Relaxed structures: R-3m Bi(01-12) on P6422 TaSi2(10-10)

3 cells of Bi(01-12) on 2 of TaSi2(10-10), with [01-1-1] along [1-210]; the film is strained by −0.5% and −3.4% in the plane and +1.0% along its normal. The learned potential PET-MAD placed the film on the substrate, for up to three pairs of terminations. DFT then relaxed up to 6 Å on each side of the interface, with the rest of the substrate held and the rest of the film rigid, and the same atoms of each slab alone.

The interface (Bi24Si36Ta18), relaxed in r2SCAN+rVV10:
78
Lattice="4.7672 0 0 0 13.1051 0 0 0 38.4" pbc="T T F"
Si 1.373 2.404 7.579
Si 3.402 6.343 7.583
Si 1.373 8.957 7.579
Si 3.402 12.896 7.583
Si 4.767 4.369 8.006
Si 4.767 10.921 8.006
Ta 1.132 0.007 8.733
Ta 3.637 2.18 8.737
Ta 1.132 6.559 8.733
Ta 3.637 8.733 8.737
Si 2.384 4.37 9.358
Si 2.384 10.922 9.358
Si 3.498 0.018 10.164
Si 1.273 2.169 10.163
Si 3.498 6.571 10.164
Si 1.273 8.721 10.163
Ta 4.765 4.369 10.782
Ta 4.765 10.921 10.782
Si 3.529 2.205 11.438
Si 1.238 6.534 11.435
Si 3.529 8.757 11.438
Si 1.238 13.086 11.435
Si 2.382 4.369 12.052
Si 2.382 10.922 12.052
Ta 3.575 0 12.816
Ta 1.192 2.184 12.816
Ta 3.575 6.553 12.816
Ta 1.192 8.737 12.816
Si 0.001 4.37 13.563
Si 4.764 10.918 13.564
Si 1.133 0.003 14.237
Si 3.632 2.182 14.237
Si 1.138 6.561 14.251
Si 3.628 8.728 14.251
Ta 2.39 4.374 14.885
Ta 2.375 10.915 14.885
Si 1.128 2.199 15.527
Si 3.637 13.089 15.531
Si 3.643 6.549 15.571
Si 1.123 8.74 15.572
Si 0.009 4.374 16.154
Si 4.755 10.918 16.156
Ta 3.563 2.19 16.901
Ta 1.202 13.099 16.902
Ta 1.206 6.528 16.966
Ta 3.558 8.761 16.96
Si 2.442 4.359 17.805
Si 2.321 10.925 17.809
Si 1.105 2.193 18.234
Si 3.665 0.003 18.263
Si 3.644 6.545 18.311
Si 1.11 8.751 18.306
Ta 0.059 4.384 18.877
Ta 4.7 10.901 18.881
Bi 1.241 6.617 20.574
Bi 3.678 8.709 20.788
Bi 1.167 2.249 21.002
Bi 3.704 13.096 21.016
Bi 1.572 10.977 21.234
Bi 3.324 4.346 21.34
Bi 1.181 6.585 23.942
Bi 3.841 8.734 24.157
Bi 1.11 10.938 24.33
Bi 1.162 2.17 24.369
Bi 3.833 0.049 24.524
Bi 3.919 4.432 24.465
Bi 1.524 2.202 27.535
Bi 1.524 6.57 27.535
Bi 1.524 10.938 27.535
Bi 3.632 0.019 27.686
Bi 3.632 4.387 27.686
Bi 3.632 8.755 27.686
Bi 1.294 2.212 30.59
Bi 1.294 6.581 30.59
Bi 1.294 10.949 30.59
Bi 4.007 0.029 30.82
Bi 4.007 4.397 30.82
Bi 4.007 8.766 30.82

The strained slab of R-3m Bi(01-12) alone (Bi24), relaxed in r2SCAN+rVV10:
24
Lattice="4.7672 0 0 0 13.1051 0 0 0 23.04" pbc="T T F"
Bi 1.557 2.2 6.584
Bi 1.557 6.568 6.584
Bi 1.557 10.936 6.584
Bi 3.608 0.015 6.966
Bi 3.608 4.384 6.966
Bi 3.608 8.752 6.966
Bi 1.258 2.199 9.652
Bi 1.258 6.567 9.652
Bi 1.258 10.936 9.652
Bi 3.931 0.015 10.002
Bi 3.931 4.383 10.002
Bi 3.931 8.752 10.002
Bi 1.502 2.207 13.168
Bi 1.502 6.575 13.168
Bi 1.502 10.943 13.168
Bi 3.61 0.024 13.318
Bi 3.61 4.392 13.318
Bi 3.61 8.76 13.318
Bi 1.271 2.217 16.222
Bi 1.271 6.585 16.222
Bi 1.271 10.954 16.222
Bi 3.985 0.034 16.453
Bi 3.985 4.402 16.453
Bi 3.985 8.771 16.453

The interface (Bi24Si36Ta18), relaxed in r2SCAN+rVV10:
78
Lattice="4.7672 0 0 0 13.1051 0 0 0 38.4" pbc="T T F"
Ta 2.384 4.369 7.356
Ta 2.384 10.921 7.356
Si 3.484 0.061 7.664
Si 1.293 2.124 7.668
Si 3.484 6.613 7.664
Si 1.293 8.677 7.668
Si 0.001 4.371 8.308
Si 0.001 10.923 8.308
Ta 3.566 2.202 9.122
Ta 1.2 6.541 9.116
Ta 3.566 8.754 9.122
Ta 1.2 13.093 9.116
Si 2.384 4.37 9.944
Si 2.384 10.923 9.944
Si 1.231 2.187 10.491
Si 3.538 6.548 10.486
Si 1.231 8.74 10.491
Si 3.538 13.101 10.486
Ta 0 4.366 11.198
Ta 0 10.918 11.198
Si 1.251 0.003 11.819
Si 3.516 2.18 11.823
Si 1.251 6.556 11.819
Si 3.516 8.733 11.823
Si 2.384 4.368 12.466
Si 2.384 10.921 12.466
Ta 3.575 0 13.22
Ta 1.192 2.184 13.22
Ta 3.575 6.553 13.22
Ta 1.192 8.737 13.22
Si 4.764 4.364 14.003
Si 0.002 10.925 14.004
Si 1.143 0.002 14.642
Si 3.624 2.182 14.645
Si 1.14 6.546 14.637
Si 3.626 8.742 14.637
Ta 2.386 4.375 15.275
Ta 2.382 10.912 15.274
Si 1.111 2.21 15.935
Si 3.658 6.548 15.932
Si 1.11 8.739 15.938
Si 3.657 13.078 15.928
Si 4.761 4.367 16.726
Si 0.003 10.922 16.721
Ta 1.244 0.043 17.294
Ta 3.529 2.133 17.298
Ta 1.252 6.564 17.381
Ta 3.518 8.724 17.367
Si 2.39 4.311 18.081
Si 2.369 10.966 18.081
Si 3.709 6.348 18.551
Si 1.053 8.948 18.569
Si 3.719 12.924 18.623
Si 1.059 2.335 18.652
Bi 0.948 6.426 20.561
Bi 3.801 8.861 20.59
Bi 3.566 4.254 21.29
Bi 3.728 13.031 21.327
Bi 1.026 2.218 21.365
Bi 1.176 10.977 21.452
Bi 3.495 4.408 24.397
Bi 3.48 8.691 24.363
Bi 3.464 0.015 24.594
Bi 1.402 10.874 24.585
Bi 1.429 2.195 24.75
Bi 1.415 6.575 24.66
Bi 3.872 0.011 27.759
Bi 3.872 4.379 27.759
Bi 3.872 8.748 27.759
Bi 1.212 2.196 27.91
Bi 1.212 6.564 27.91
Bi 1.212 10.933 27.91
Bi 3.641 0.021 30.814
Bi 3.641 4.39 30.814
Bi 3.641 8.758 30.814
Bi 1.587 2.206 31.044
Bi 1.587 6.575 31.044
Bi 1.587 10.943 31.044
